Relaxed structures from a DFT study of CoF adsorbed on Co/Si-terminated CoSi(100)

They can include metastable forms and reference structures, such as a clean host or a free molecule. Learned potentials proposed many of the starting structures, and made any amorphous part.

A slab (Co49FSi48, net moment 1.8 μB), relaxed in rev-vdW-DF2 with the first 48 atoms held:
98
Lattice="12.4992 0 0 -3.1248 9.3744 0 0 0 22.5" pbc="T T F"
Co 0 2.219 6
Co 6.25 2.219 6
Co 3.125 5.344 6
Co 9.374 5.344 6
Co 0 8.469 6
Co 6.25 8.469 6
Si 0.983 0 6.055
Si 7.232 0 6.055
Si 4.107 3.125 6.055
Si 10.357 3.125 6.055
Si 0.983 6.25 6.055
Si 7.232 6.25 6.055
Si 4.687 0.58 6.874
Si 10.937 0.58 6.874
Co 2.468 1.562 6.929
Co 8.718 1.562 6.929
Si 1.562 3.704 6.874
Si 7.812 3.704 6.874
Co -0.657 4.687 6.929
Co 5.593 4.687 6.929
Si -1.562 6.829 6.874
Si 4.687 6.829 6.874
Co 2.468 7.812 6.929
Co 8.718 7.812 6.929
Co 4.687 2.468 8.21
Co 10.937 2.468 8.21
Co 1.562 5.593 8.21
Co 7.812 5.593 8.21
Co -1.562 8.718 8.21
Co 4.687 8.718 8.21
Si 0.58 1.562 8.264
Si 6.829 1.562 8.264
Si 3.704 4.687 8.264
Si 9.954 4.687 8.264
Si 0.58 7.812 8.264
Si 6.829 7.812 8.264
Co 5.344 0 9.139
Co 11.594 0 9.139
Si 3.125 0.983 9.084
Si 9.374 0.983 9.084
Co 2.219 3.125 9.139
Co 8.469 3.125 9.139
Si 0 4.107 9.084
Si 6.25 4.107 9.084
Co -0.906 6.25 9.139
Co 5.344 6.25 9.139
Si 3.125 7.232 9.084
Si 9.374 7.232 9.084
Co 0.009 2.213 10.426
Co 6.277 2.21 10.411
Co 3.131 5.334 10.433
Co 9.385 5.344 10.427
Co 0.012 8.477 10.432
Co 6.257 8.461 10.428
Si 0.983 0.007 10.503
Si 4.124 3.1 10.455
Si 10.357 3.123 10.492
Si 0.981 6.263 10.492
Si 7.234 6.253 10.491
Si 4.111 9.369 10.493
Si 4.697 0.565 11.292
Si 10.94 0.566 11.306
Co 8.741 1.536 11.308
Co 2.471 1.576 11.342
Si 1.548 3.688 11.317
Si 7.827 3.692 11.305
Co -0.652 4.671 11.301
Co 5.638 4.656 11.288
Si -1.563 6.832 11.305
Si 4.685 6.816 11.327
Co 2.486 7.787 11.334
Co 8.728 7.788 11.315
Co 4.753 2.468 12.571
Co 10.99 2.489 12.618
Si 3.753 4.578 12.607
Co 1.569 5.584 12.603
Co 7.842 5.611 12.614
Co 4.729 8.736 12.614
Co -1.522 8.751 12.626
Si 6.875 1.553 12.845
Si 9.974 4.686 12.843
Si 0.617 1.55 12.862
Si 0.612 7.807 12.864
Si 6.837 7.769 12.86
Co 5.325 0.002 13.409
Co 8.471 3.075 13.407
Co -0.927 6.218 13.413
Co 8.45 9.323 13.409
Si 9.466 0.941 13.472
Si 3.216 0.951 13.473
Si 0.022 4.094 13.455
Si 6.347 4.052 13.489
Co 5.293 6.154 13.468
Si 9.458 7.199 13.474
Co 2.207 3.078 13.551
Si 3.184 7.33 13.583
Co 3.224 5.34 14.574
F 2.492 3.807 15.396

A slab (Co49FSi48, net moment 2.4 μB), relaxed in rev-vdW-DF2 with the first 48 atoms held:
98
Lattice="12.4992 0 0 -3.1248 9.3744 0 0 0 22.5" pbc="T T F"
Co 0 2.219 6
Co 6.25 2.219 6
Co 3.125 5.344 6
Co 9.374 5.344 6
Co 0 8.469 6
Co 6.25 8.469 6
Si 0.983 0 6.055
Si 7.232 0 6.055
Si 4.107 3.125 6.055
Si 10.357 3.125 6.055
Si 0.983 6.25 6.055
Si 7.232 6.25 6.055
Si 4.687 0.58 6.874
Si 10.937 0.58 6.874
Co 2.468 1.562 6.929
Co 8.718 1.562 6.929
Si 1.562 3.704 6.874
Si 7.812 3.704 6.874
Co -0.657 4.687 6.929
Co 5.593 4.687 6.929
Si -1.562 6.829 6.874
Si 4.687 6.829 6.874
Co 2.468 7.812 6.929
Co 8.718 7.812 6.929
Co 4.687 2.468 8.21
Co 10.937 2.468 8.21
Co 1.562 5.593 8.21
Co 7.812 5.593 8.21
Co -1.562 8.718 8.21
Co 4.687 8.718 8.21
Si 0.58 1.562 8.264
Si 6.829 1.562 8.264
Si 3.704 4.687 8.264
Si 9.954 4.687 8.264
Si 0.58 7.812 8.264
Si 6.829 7.812 8.264
Co 5.344 0 9.139
Co 11.594 0 9.139
Si 3.125 0.983 9.084
Si 9.374 0.983 9.084
Co 2.219 3.125 9.139
Co 8.469 3.125 9.139
Si 0 4.107 9.084
Si 6.25 4.107 9.084
Co -0.906 6.25 9.139
Co 5.344 6.25 9.139
Si 3.125 7.232 9.084
Si 9.374 7.232 9.084
Co 0.014 2.212 10.43
Co 6.262 2.217 10.428
Co 3.131 5.337 10.428
Co 9.382 5.343 10.427
Co 0.022 8.465 10.415
Co 6.258 8.466 10.425
Si 7.235 0.001 10.498
Si 4.109 3.127 10.492
Si 10.358 3.134 10.496
Si 0.984 6.245 10.492
Si 7.229 6.251 10.498
Si -2.131 9.355 10.463
Si 4.702 0.57 11.304
Si 10.931 0.569 11.304
Co 2.506 1.537 11.297
Co 8.737 1.541 11.319
Si 1.557 3.693 11.329
Si 7.816 3.7 11.305
Co -0.643 4.671 11.323
Co 5.602 4.66 11.315
Si -1.566 6.819 11.293
Si 4.69 6.816 11.305
Co 2.486 7.784 11.309
Co 8.723 7.801 11.312
Co 4.724 2.488 12.616
Co 10.979 2.471 12.616
Co 1.603 5.614 12.616
Co 7.854 5.623 12.619
Co -1.507 8.723 12.58
Co 4.74 8.736 12.616
Si 0.644 1.465 12.665
Si 6.86 1.552 12.846
Si 0.62 7.805 12.841
Si 3.711 4.646 12.857
Si 9.981 4.691 12.854
Si 6.868 7.805 12.865
Co 8.46 3.085 13.409
Co 5.328 6.194 13.405
Co -0.941 6.263 13.409
Co 2.222 9.324 13.405
Co 8.463 9.37 13.439
Si 3.231 0.929 13.486
Si 9.453 0.959 13.498
Co 2.176 3.034 13.475
Si 6.342 4.073 13.473
Si 3.219 7.191 13.472
Si 9.448 7.229 13.486
Si 0.041 4.219 13.558
Co 0.024 2.277 14.638
F -0.064 1.813 16.321

A slab (Co49FSi48, net moment 1.6 μB), relaxed in rev-vdW-DF2 with the first 48 atoms held:
98
Lattice="12.4992 0 0 -3.1248 9.3744 0 0 0 22.5" pbc="T T F"
Co 0 2.219 6
Co 6.25 2.219 6
Co 3.125 5.344 6
Co 9.374 5.344 6
Co 0 8.469 6
Co 6.25 8.469 6
Si 0.983 0 6.055
Si 7.232 0 6.055
Si 4.107 3.125 6.055
Si 10.357 3.125 6.055
Si 0.983 6.25 6.055
Si 7.232 6.25 6.055
Si 4.687 0.58 6.874
Si 10.937 0.58 6.874
Co 2.468 1.562 6.929
Co 8.718 1.562 6.929
Si 1.562 3.704 6.874
Si 7.812 3.704 6.874
Co -0.657 4.687 6.929
Co 5.593 4.687 6.929
Si -1.562 6.829 6.874
Si 4.687 6.829 6.874
Co 2.468 7.812 6.929
Co 8.718 7.812 6.929
Co 4.687 2.468 8.21
Co 10.937 2.468 8.21
Co 1.562 5.593 8.21
Co 7.812 5.593 8.21
Co -1.562 8.718 8.21
Co 4.687 8.718 8.21
Si 0.58 1.562 8.264
Si 6.829 1.562 8.264
Si 3.704 4.687 8.264
Si 9.954 4.687 8.264
Si 0.58 7.812 8.264
Si 6.829 7.812 8.264
Co 5.344 0 9.139
Co 11.594 0 9.139
Si 3.125 0.983 9.084
Si 9.374 0.983 9.084
Co 2.219 3.125 9.139
Co 8.469 3.125 9.139
Si 0 4.107 9.084
Si 6.25 4.107 9.084
Co -0.906 6.25 9.139
Co 5.344 6.25 9.139
Si 3.125 7.232 9.084
Si 9.374 7.232 9.084
Co 0.015 2.212 10.424
Co 6.265 2.229 10.429
Co 3.134 5.339 10.424
Co 9.401 5.342 10.422
Co 0.011 8.463 10.426
Co 6.255 8.464 10.421
Si 7.226 0.011 10.475
Si 4.107 3.13 10.5
Si 10.364 3.123 10.493
Si 0.982 6.244 10.497
Si 7.245 6.235 10.485
Si -2.141 9.366 10.501
Si 4.689 0.574 11.302
Si 10.956 0.576 11.301
Co 2.48 1.53 11.317
Co 8.733 1.547 11.299
Si 1.575 3.687 11.305
Si 7.83 3.699 11.3
Co -0.627 4.654 11.312
Co 5.601 4.686 11.335
Si -1.553 6.813 11.313
Si 4.679 6.802 11.332
Co 2.478 7.786 11.306
Co 8.75 7.784 11.315
Co 4.727 2.49 12.616
Co 10.979 2.468 12.612
Co 1.632 5.61 12.62
Co 7.899 5.592 12.598
Si 6.789 7.848 12.641
Co -1.523 8.721 12.626
Co 4.693 8.753 12.578
Si 6.861 1.551 12.848
Si 0.612 7.8 12.844
Si 0.595 1.512 12.865
Si 3.755 4.674 12.864
Si 10.009 4.664 12.851
Co 2.211 3.065 13.406
Co 8.471 3.077 13.411
Co -0.879 6.185 13.409
Co 2.209 9.331 13.406
Si 3.216 0.936 13.474
Si 9.427 0.958 13.489
Si 6.362 4.035 13.452
Si 0.106 4.053 13.466
Co 5.365 6.18 13.547
Si 3.198 7.216 13.467
Co 8.398 9.295 13.473
Si 9.532 7.167 13.572
Co 7.536 7.222 14.597
F 5.985 6.531 15.417

A slab (Co49FSi48, net moment 0.8 μB), relaxed in rev-vdW-DF2 with the first 48 atoms held:
98
Lattice="12.4992 0 0 -3.1248 9.3744 0 0 0 22.5" pbc="T T F"
Co 0 2.219 6
Co 6.25 2.219 6
Co 3.125 5.344 6
Co 9.374 5.344 6
Co 0 8.469 6
Co 6.25 8.469 6
Si 0.983 0 6.055
Si 7.232 0 6.055
Si 4.107 3.125 6.055
Si 10.357 3.125 6.055
Si 0.983 6.25 6.055
Si 7.232 6.25 6.055
Si 4.687 0.58 6.874
Si 10.937 0.58 6.874
Co 2.468 1.562 6.929
Co 8.718 1.562 6.929
Si 1.562 3.704 6.874
Si 7.812 3.704 6.874
Co -0.657 4.687 6.929
Co 5.593 4.687 6.929
Si -1.562 6.829 6.874
Si 4.687 6.829 6.874
Co 2.468 7.812 6.929
Co 8.718 7.812 6.929
Co 4.687 2.468 8.21
Co 10.937 2.468 8.21
Co 1.562 5.593 8.21
Co 7.812 5.593 8.21
Co -1.562 8.718 8.21
Co 4.687 8.718 8.21
Si 0.58 1.562 8.264
Si 6.829 1.562 8.264
Si 3.704 4.687 8.264
Si 9.954 4.687 8.264
Si 0.58 7.812 8.264
Si 6.829 7.812 8.264
Co 5.344 0 9.139
Co 11.594 0 9.139
Si 3.125 0.983 9.084
Si 9.374 0.983 9.084
Co 2.219 3.125 9.139
Co 8.469 3.125 9.139
Si 0 4.107 9.084
Si 6.25 4.107 9.084
Co -0.906 6.25 9.139
Co 5.344 6.25 9.139
Si 3.125 7.232 9.084
Si 9.374 7.232 9.084
Co 0.023 2.218 10.416
Co 6.258 2.216 10.422
Co 3.143 5.339 10.424
Co 9.395 5.342 10.431
Co 0.007 8.456 10.432
Co 6.254 8.472 10.428
Si 7.227 0.004 10.499
Si 4.113 3.121 10.498
Si 10.37 3.108 10.464
Si 0.989 6.251 10.486
Si 7.231 6.257 10.496
Si -2.14 9.364 10.49
Si 4.692 0.563 11.304
Si 10.926 0.58 11.294
Co 2.487 1.524 11.305
Co 8.72 1.558 11.314
Si 1.592 3.688 11.295
Si 7.8 3.697 11.302
Co -0.617 4.67 11.314
Co 5.611 4.665 11.317
Si 4.688 6.824 11.305
Co 2.475 7.784 11.312
Co 8.725 7.804 11.309
Si -1.548 6.81 11.358
Co 4.742 2.479 12.618
Co 10.99 2.486 12.587
Si 9.992 4.6 12.648
Co 1.617 5.601 12.602
Co 7.831 5.602 12.617
Co -1.544 8.725 12.618
Co 4.722 8.75 12.617
Si 0.62 1.54 12.836
Si 6.838 7.826 12.841
Si 6.871 1.557 12.88
Si 3.743 4.67 12.853
Si 0.579 7.753 12.869
Co 11.537 0.028 13.414
Co 2.243 3.053 13.391
Co 8.452 3.137 13.446
Co 5.327 6.211 13.411
Co 2.2 9.313 13.401
Si 3.217 0.916 13.464
Si 9.432 0.998 13.492
Si 0.148 4.005 13.454
Si 6.328 4.088 13.499
Co -0.865 6.091 13.549
Si 3.213 7.195 13.47
Si 9.328 7.344 13.517
Co 9.571 5.466 14.582
F -1.404 5.962 15.529
